Relaxed structures from a DFT study of cyclo[CCH2CH2CHCHCH2CHCH] adsorbed on Rh(211)

They can include metastable forms and reference structures, such as a clean host or a free molecule. Learned potentials proposed many of the starting structures, and made any amorphous part.

A slab (C8H10Rh72), relaxed in rev-vdW-DF2 with the first 36 atoms held:
90
Lattice="10.4379 0 0 -2.0876 10.227 0 0 0 25" pbc="T T F"
Rh 9.394 0.852 6
Rh 7.307 2.557 6
Rh 5.219 4.261 6
Rh 3.131 5.966 6
Rh 1.044 7.67 6
Rh -1.044 9.375 6
Rh 3.479 0 6.778
Rh 1.392 1.704 6.778
Rh -0.696 3.409 6.778
Rh 7.654 5.114 6.778
Rh 5.567 6.818 6.778
Rh 3.479 8.523 6.778
Rh 5.915 0.852 7.556
Rh 3.827 2.557 7.556
Rh 1.74 4.261 7.556
Rh -0.348 5.966 7.556
Rh 8.002 7.67 7.556
Rh 5.915 9.375 7.556
Rh 0 0 8.334
Rh 8.35 1.704 8.334
Rh 6.263 3.409 8.334
Rh 4.175 5.114 8.334
Rh 2.088 6.818 8.334
Rh 0 8.523 8.334
Rh 2.436 0.852 9.112
Rh 0.348 2.557 9.112
Rh 8.698 4.261 9.112
Rh 6.611 5.966 9.112
Rh 4.523 7.67 9.112
Rh 2.436 9.375 9.112
Rh 6.959 0 9.89
Rh 4.871 1.704 9.89
Rh 2.783 3.409 9.89
Rh 0.696 5.114 9.89
Rh -1.392 6.818 9.89
Rh 6.959 8.523 9.89
Rh 9.379 0.838 10.656
Rh 7.295 2.543 10.659
Rh 5.206 4.251 10.655
Rh 3.116 5.958 10.659
Rh 1.036 7.66 10.659
Rh -1.056 9.361 10.657
Rh 1.378 1.678 11.398
Rh 9.731 3.396 11.389
Rh 7.642 5.103 11.39
Rh 5.541 6.805 11.399
Rh 3.462 8.511 11.411
Rh 1.38 10.203 11.416
Rh 5.904 0.858 12.203
Rh 3.837 2.55 12.188
Rh 1.754 4.249 12.198
Rh -0.345 5.969 12.179
Rh 7.992 7.676 12.177
Rh 5.897 9.395 12.202
Rh 10.41 0.003 13.031
Rh 8.349 1.723 13.026
Rh 6.272 3.41 13.011
Rh 4.181 5.116 13.031
Rh 2.084 6.826 13.049
Rh -0.016 8.519 13.04
Rh 2.362 0.852 13.682
Rh 0.321 2.556 13.694
Rh 8.688 4.263 13.694
Rh 6.61 5.954 13.695
Rh 4.528 7.641 13.689
Rh 2.376 9.357 13.792
Rh 2.722 3.406 14.43
Rh 0.649 5.073 14.42
Rh 9.013 6.775 14.419
Rh 6.938 8.465 14.415
Rh 4.827 1.682 14.532
Rh 4.89 10.166 14.488
C 2.428 10.185 15.646
H 5.912 3.663 15.938
H 2.383 0.246 15.964
C 3.704 9.748 16.229
C 5.591 2.664 16.258
H 3.607 3.472 16.399
C 4.183 2.515 16.458
H 3.775 8.692 16.529
C 3.319 0.141 16.555
C 6.84 0.396 16.621
H 7.647 2.366 16.687
C 6.693 1.871 16.932
H 1.095 9.493 17.218
H 5.587 10.153 17.153
C 3.567 1.44 17.348
H 2.626 1.802 17.788
H 6.586 1.965 18.037
H 4.259 1.229 18.183

A slab (C8H10Rh72), relaxed in rev-vdW-DF2 with the first 36 atoms held:
90
Lattice="10.4379 0 0 -2.0876 10.227 0 0 0 25" pbc="T T F"
Rh 9.394 0.852 6
Rh 7.307 2.557 6
Rh 5.219 4.261 6
Rh 3.131 5.966 6
Rh 1.044 7.67 6
Rh -1.044 9.375 6
Rh 3.479 0 6.778
Rh 1.392 1.704 6.778
Rh -0.696 3.409 6.778
Rh 7.654 5.114 6.778
Rh 5.567 6.818 6.778
Rh 3.479 8.523 6.778
Rh 5.915 0.852 7.556
Rh 3.827 2.557 7.556
Rh 1.74 4.261 7.556
Rh -0.348 5.966 7.556
Rh 8.002 7.67 7.556
Rh 5.915 9.375 7.556
Rh 0 0 8.334
Rh 8.35 1.704 8.334
Rh 6.263 3.409 8.334
Rh 4.175 5.114 8.334
Rh 2.088 6.818 8.334
Rh 0 8.523 8.334
Rh 2.436 0.852 9.112
Rh 0.348 2.557 9.112
Rh 8.698 4.261 9.112
Rh 6.611 5.966 9.112
Rh 4.523 7.67 9.112
Rh 2.436 9.375 9.112
Rh 6.959 0 9.89
Rh 4.871 1.704 9.89
Rh 2.783 3.409 9.89
Rh 0.696 5.114 9.89
Rh -1.392 6.818 9.89
Rh 6.959 8.523 9.89
Rh -1.057 9.359 10.644
Rh 9.377 0.838 10.654
Rh 7.29 2.542 10.656
Rh 5.206 4.249 10.652
Rh 3.112 5.955 10.667
Rh 1.036 7.645 10.655
Rh 1.37 1.686 11.392
Rh 9.723 3.392 11.402
Rh 7.645 5.091 11.404
Rh 5.551 6.794 11.398
Rh 3.449 8.483 11.414
Rh 1.376 10.205 11.386
Rh 5.914 0.856 12.175
Rh 3.813 2.575 12.192
Rh 1.73 4.266 12.195
Rh -0.335 5.956 12.207
Rh 8.012 7.656 12.192
Rh 5.916 9.369 12.182
Rh 8.343 1.713 13.032
Rh 6.248 3.424 13.043
Rh 4.155 5.133 13.021
Rh 0.002 8.541 12.968
Rh 8.346 10.204 13.029
Rh 2.057 6.86 13.265
Rh 2.427 0.836 13.687
Rh 0.332 2.483 13.668
Rh 8.665 4.253 13.694
Rh 6.607 5.959 13.696
Rh 4.541 7.669 13.702
Rh 2.446 9.424 13.698
Rh 4.839 1.677 14.417
Rh 2.758 3.324 14.425
Rh 6.925 8.483 14.42
Rh 4.851 10.202 14.419
Rh -1.369 6.87 14.484
Rh 0.661 4.992 14.559
C 1.498 6.739 15.237
H 3.538 6.214 15.7
C 0.316 7.501 15.71
H 0.399 8.6 15.67
C 2.627 6.528 16.24
H -0.632 3.559 16.449
C -0.057 4.488 16.529
C -0.735 6.991 16.535
H 1.751 3.325 16.558
C 1.363 4.362 16.554
H 2.858 7.476 16.762
H -1.337 7.754 17.043
C 2.232 5.413 17.226
C -0.8 5.63 17.195
H 8.575 5.348 17.268
H 3.139 4.945 17.637
H 1.678 5.846 18.078
H -0.449 5.735 18.245

A slab (C8H10Rh72), relaxed in rev-vdW-DF2 with the first 36 atoms held:
90
Lattice="10.4379 0 0 -2.0876 10.227 0 0 0 25" pbc="T T F"
Rh 9.394 0.852 6
Rh 7.307 2.557 6
Rh 5.219 4.261 6
Rh 3.131 5.966 6
Rh 1.044 7.67 6
Rh -1.044 9.375 6
Rh 3.479 0 6.778
Rh 1.392 1.704 6.778
Rh -0.696 3.409 6.778
Rh 7.654 5.114 6.778
Rh 5.567 6.818 6.778
Rh 3.479 8.523 6.778
Rh 5.915 0.852 7.556
Rh 3.827 2.557 7.556
Rh 1.74 4.261 7.556
Rh -0.348 5.966 7.556
Rh 8.002 7.67 7.556
Rh 5.915 9.375 7.556
Rh 0 0 8.334
Rh 8.35 1.704 8.334
Rh 6.263 3.409 8.334
Rh 4.175 5.114 8.334
Rh 2.088 6.818 8.334
Rh 0 8.523 8.334
Rh 2.436 0.852 9.112
Rh 0.348 2.557 9.112
Rh 8.698 4.261 9.112
Rh 6.611 5.966 9.112
Rh 4.523 7.67 9.112
Rh 2.436 9.375 9.112
Rh 6.959 0 9.89
Rh 4.871 1.704 9.89
Rh 2.783 3.409 9.89
Rh 0.696 5.114 9.89
Rh -1.392 6.818 9.89
Rh 6.959 8.523 9.89
Rh 9.385 0.839 10.658
Rh 7.298 2.545 10.658
Rh 5.211 4.246 10.653
Rh 3.121 5.955 10.653
Rh 1.031 7.661 10.658
Rh -1.055 9.367 10.666
Rh 1.358 1.691 11.427
Rh 9.731 3.385 11.413
Rh 7.644 5.098 11.398
Rh 5.555 6.793 11.397
Rh 3.469 8.508 11.393
Rh 1.368 10.215 11.399
Rh 5.909 0.853 12.176
Rh 3.804 2.566 12.195
Rh 1.725 4.256 12.194
Rh -0.331 5.951 12.219
Rh 8.014 7.663 12.176
Rh 5.92 9.367 12.177
Rh 8.344 1.687 13.029
Rh 6.251 3.412 13.027
Rh 4.172 5.128 13.016
Rh 2.1 6.848 13.009
Rh -0.003 8.514 13.042
Rh 8.346 10.224 13.05
Rh 2.424 0.834 13.696
Rh 8.662 4.2 13.702
Rh 6.595 5.96 13.682
Rh 4.524 7.672 13.699
Rh 2.438 9.369 13.703
Rh 0.293 2.548 13.864
Rh 4.849 1.65 14.411
Rh 2.838 3.348 14.436
Rh 6.938 8.469 14.423
Rh 4.843 10.183 14.416
Rh 8.996 6.735 14.51
Rh 0.818 5.204 14.581
C 9.084 3.988 15.737
C -0.823 5.364 15.847
C -0.385 2.864 15.887
H 9.554 1.911 16.126
H 2.876 3.787 16.239
H 8.076 3.808 16.16
C 1.783 4.183 16.256
H 2.767 6.08 16.252
C 1.797 5.607 16.442
C 0.81 3.147 16.812
H 1.364 2.208 16.96
H 0.98 7.471 17.008
C -0.583 5.983 17.226
C 0.884 6.422 17.329
H -1.25 6.848 17.39
H 0.435 3.451 17.81
H -0.844 5.244 18.002
H 1.237 6.379 18.377

A slab (C8H10Rh72), relaxed in rev-vdW-DF2 with the first 36 atoms held:
90
Lattice="10.4379 0 0 -2.0876 10.227 0 0 0 25" pbc="T T F"
Rh 9.394 0.852 6
Rh 7.307 2.557 6
Rh 5.219 4.261 6
Rh 3.131 5.966 6
Rh 1.044 7.67 6
Rh -1.044 9.375 6
Rh 3.479 0 6.778
Rh 1.392 1.704 6.778
Rh -0.696 3.409 6.778
Rh 7.654 5.114 6.778
Rh 5.567 6.818 6.778
Rh 3.479 8.523 6.778
Rh 5.915 0.852 7.556
Rh 3.827 2.557 7.556
Rh 1.74 4.261 7.556
Rh -0.348 5.966 7.556
Rh 8.002 7.67 7.556
Rh 5.915 9.375 7.556
Rh 0 0 8.334
Rh 8.35 1.704 8.334
Rh 6.263 3.409 8.334
Rh 4.175 5.114 8.334
Rh 2.088 6.818 8.334
Rh 0 8.523 8.334
Rh 2.436 0.852 9.112
Rh 0.348 2.557 9.112
Rh 8.698 4.261 9.112
Rh 6.611 5.966 9.112
Rh 4.523 7.67 9.112
Rh 2.436 9.375 9.112
Rh 6.959 0 9.89
Rh 4.871 1.704 9.89
Rh 2.783 3.409 9.89
Rh 0.696 5.114 9.89
Rh -1.392 6.818 9.89
Rh 6.959 8.523 9.89
Rh 9.381 0.842 10.648
Rh 7.292 2.541 10.655
Rh 5.206 4.248 10.651
Rh 3.114 5.956 10.66
Rh 1.027 7.651 10.665
Rh -1.06 9.361 10.656
Rh 1.374 1.681 11.393
Rh 9.721 3.393 11.405
Rh 7.637 5.091 11.4
Rh 5.553 6.797 11.393
Rh 3.453 8.487 11.4
Rh 1.368 10.191 11.397
Rh 5.914 0.846 12.174
Rh 3.825 2.555 12.171
Rh 1.748 4.275 12.178
Rh -0.358 5.968 12.192
Rh 8.015 7.647 12.199
Rh 5.929 9.367 12.188
Rh 8.351 1.702 13.031
Rh 6.255 3.417 13.033
Rh 4.159 5.121 13.024
Rh -2.082 10.225 13.012
Rh 0.013 8.554 13.123
Rh 2.062 6.831 13.198
Rh 2.436 0.879 13.699
Rh 0.334 2.526 13.7
Rh 8.665 4.238 13.698
Rh 6.577 5.943 13.682
Rh 4.538 7.654 13.694
Rh 2.487 9.427 13.704
Rh 4.86 1.699 14.419
Rh 2.759 3.361 14.412
Rh 0.638 4.968 14.431
Rh 6.906 8.486 14.412
Rh 4.869 10.199 14.418
Rh 9.042 6.823 14.577
C 0.179 8.057 15.09
C 1.435 7.284 15.254
H 2.315 7.913 15.556
H -0.379 10.052 15.743
C 1.334 6.037 16.051
C -0.154 9.062 16.195
H 2.308 5.668 16.405
C -1.193 6.093 16.608
C 8.48 7.292 16.62
H 8.675 5.158 16.651
H 7.397 7.178 16.764
H 0.736 9.211 16.832
H 8.265 9.392 16.949
C -1.384 8.63 17.037
C 0.239 5.973 17.116
H 0.331 5.012 17.647
H 0.444 6.763 17.869
H -1.108 8.593 18.109

A slab (C8H10Rh72), relaxed in rev-vdW-DF2 with the first 36 atoms held:
90
Lattice="10.4379 0 0 -2.0876 10.227 0 0 0 25" pbc="T T F"
Rh 9.394 0.852 6
Rh 7.307 2.557 6
Rh 5.219 4.261 6
Rh 3.131 5.966 6
Rh 1.044 7.67 6
Rh -1.044 9.375 6
Rh 3.479 0 6.778
Rh 1.392 1.704 6.778
Rh -0.696 3.409 6.778
Rh 7.654 5.114 6.778
Rh 5.567 6.818 6.778
Rh 3.479 8.523 6.778
Rh 5.915 0.852 7.556
Rh 3.827 2.557 7.556
Rh 1.74 4.261 7.556
Rh -0.348 5.966 7.556
Rh 8.002 7.67 7.556
Rh 5.915 9.375 7.556
Rh 0 0 8.334
Rh 8.35 1.704 8.334
Rh 6.263 3.409 8.334
Rh 4.175 5.114 8.334
Rh 2.088 6.818 8.334
Rh 0 8.523 8.334
Rh 2.436 0.852 9.112
Rh 0.348 2.557 9.112
Rh 8.698 4.261 9.112
Rh 6.611 5.966 9.112
Rh 4.523 7.67 9.112
Rh 2.436 9.375 9.112
Rh 6.959 0 9.89
Rh 4.871 1.704 9.89
Rh 2.783 3.409 9.89
Rh 0.696 5.114 9.89
Rh -1.392 6.818 9.89
Rh 6.959 8.523 9.89
Rh 9.384 0.841 10.658
Rh 7.297 2.545 10.657
Rh 5.21 4.247 10.654
Rh 3.12 5.956 10.652
Rh 1.032 7.664 10.655
Rh -1.057 9.367 10.664
Rh 1.357 1.692 11.423
Rh 9.727 3.388 11.417
Rh 7.642 5.093 11.4
Rh 5.554 6.794 11.395
Rh 3.468 8.51 11.391
Rh 1.369 10.22 11.396
Rh 5.907 0.856 12.176
Rh 3.803 2.569 12.195
Rh 1.724 4.258 12.194
Rh -0.331 5.952 12.215
Rh 8.02 7.652 12.192
Rh 5.918 9.37 12.176
Rh 10.433 0 13.049
Rh 8.339 1.689 13.027
Rh 6.25 3.415 13.034
Rh 4.167 5.13 13.015
Rh 2.097 6.848 13.008
Rh 0.006 8.523 13.031
Rh 2.424 0.836 13.693
Rh 8.656 4.206 13.71
Rh 6.579 5.961 13.68
Rh 4.517 7.674 13.696
Rh 2.433 9.373 13.7
Rh 0.291 2.546 13.847
Rh 4.848 1.654 14.412
Rh 2.837 3.349 14.44
Rh 6.916 8.48 14.419
Rh 4.838 10.188 14.415
Rh 8.992 6.806 14.5
Rh 0.824 5.191 14.585
C -0.858 5.302 15.74
C 9.053 3.936 15.757
C -0.408 2.812 15.855
H 9.531 1.857 16.085
H 8.073 3.776 16.244
H 2.853 3.79 16.255
C 1.746 4.139 16.259
H 2.597 6.111 16.39
C 1.665 5.551 16.521
H -0.95 7.288 16.638
C 0.785 3.082 16.788
H 1.343 2.144 16.927
C -0.763 6.223 16.944
C 0.675 6.146 17.511
H 8.901 5.978 17.691
H 0.395 3.376 17.786
H 1.02 7.146 17.806
H 0.665 5.527 18.427
